Relaxed structures from a DFT study of interstitial Cu in CuAl2 (I4/mcm)

They can include metastable forms and reference structures, such as a clean host or a free molecule. Learned potentials proposed many of the starting structures, and made any amorphous part.

A periodic cell (Al64Cu33), relaxed in r2SCAN:
97
Lattice="0 12.0034 0 -12.0034 0 0 -6.0017 6.0017 9.5986" pbc="T T T"
Al -5.031 3.949 0.006
Al -11.025 3.978 0.025
Al -11.055 9.972 0.006
Cu -8.942 3.032 1.18
Cu -2.983 2.959 1.202
Cu -5.992 5.994 1.197
Cu -11.971 6.062 1.18
Cu -9.009 9.011 1.197
Cu -3.016 8.966 1.183
Cu -12.044 12.02 1.202
Cu -6.037 11.987 1.183
Al -10.612 1.795 2.4
Al -5.064 2.029 2.399
Cu -12.865 2.139 2.398
Al -6.922 3.959 2.399
Al -13.208 4.391 2.4
Al -3.961 5.047 2.399
Al -9.936 5.067 2.4
Al -8.035 6.969 2.399
Al -2.041 7.005 2.399
Al -5.073 8.025 2.399
Al -11.044 8.081 2.399
Al -12.975 9.939 2.399
Al -6.978 9.93 2.399
Al -4.243 10.76 2.399
Al -9.957 11.042 2.399
Al -2.458 12.546 2.4
Al -7.999 12.962 2.399
Cu -8.941 3.032 3.619
Cu -2.983 2.959 3.597
Cu -5.992 5.994 3.601
Cu -11.971 6.062 3.619
Cu -9.009 9.011 3.601
Cu -3.016 8.967 3.615
Cu -12.045 12.021 3.597
Cu -6.036 11.987 3.615
Al -5.031 3.948 4.793
Al -11.024 3.979 4.774
Al -8.036 5.059 4.802
Al -9.944 6.967 4.802
Al -3.981 6.963 4.817
Al -6.967 8.036 4.806
Al -12.958 8.07 4.815
Al -11.055 9.972 4.793
Al -14.065 11.025 4.832
Al -8.041 11.022 4.817
Al -3.979 12.942 4.832
Al -6.933 14.049 4.815
Al -14.091 5.096 4.876
Al -5.085 9.919 4.858
Al -9.907 12.915 4.876
Al -12.957 14.049 4.893
Cu -11.998 6.008 6.001
Cu -6.007 5.994 6.002
Cu -15.013 9.002 6.011
Cu -9.01 8.996 6.002
Cu -12.009 11.997 6.001
Cu -6.001 11.994 6.011
Cu -15.01 14.998 6.001
Cu -8.996 15.009 6.001
Al -15.97 5.035 7.199
Al -9.95 5.053 7.19
Al -8.059 6.944 7.176
Al -14.05 6.955 7.199
Al -5.053 8.044 7.205
Al -11.052 8.053 7.193
Al -12.953 9.953 7.204
Al -6.96 9.951 7.205
Al -9.968 11.037 7.199
Al -15.951 11.055 7.208
Al -14.06 12.947 7.22
Al -8.049 12.956 7.199
Al -11.054 14.046 7.192
Al -5.05 14.054 7.204
Al -12.961 15.953 7.192
Al -6.951 15.955 7.193
Cu -12.003 5.992 8.386
Cu -6.007 5.995 8.396
Cu -14.998 9.007 8.396
Cu -9.008 8.996 8.396
Cu -12.009 11.995 8.395
Cu -5.996 12.009 8.396
Cu -15.011 14.998 8.395
Cu -9.011 15.004 8.386
Al -15.909 6.913 9.522
Al -6.957 8.046 9.503
Al -8.09 11.098 9.522
Al -11.086 15.92 9.539
Al -9.98 6.94 9.565
Al -12.935 8.047 9.583
Al -14.038 11.061 9.595
Al -15.946 12.969 9.595
Al -9.983 12.964 9.58
Al -12.969 14.038 9.592
Al -6.956 14.072 9.583
Al -14.042 17.024 9.58
Al -8.063 17.026 9.565
